Relaxed crystal structures

PmTiSbO6 (P312), relaxed in r2SCAN:
{"group": "P312", "cell": {"a": 5.202, "c": 5.033}, "sites": [["Pm", "1a", 0, 0, 0], ["Ti", "1d", "1/3", "2/3", 0.5], ["Sb", "1f", "2/3", "1/3", 0.5], ["O", "6l", 0.0019, 0.3698, 0.2841]]}
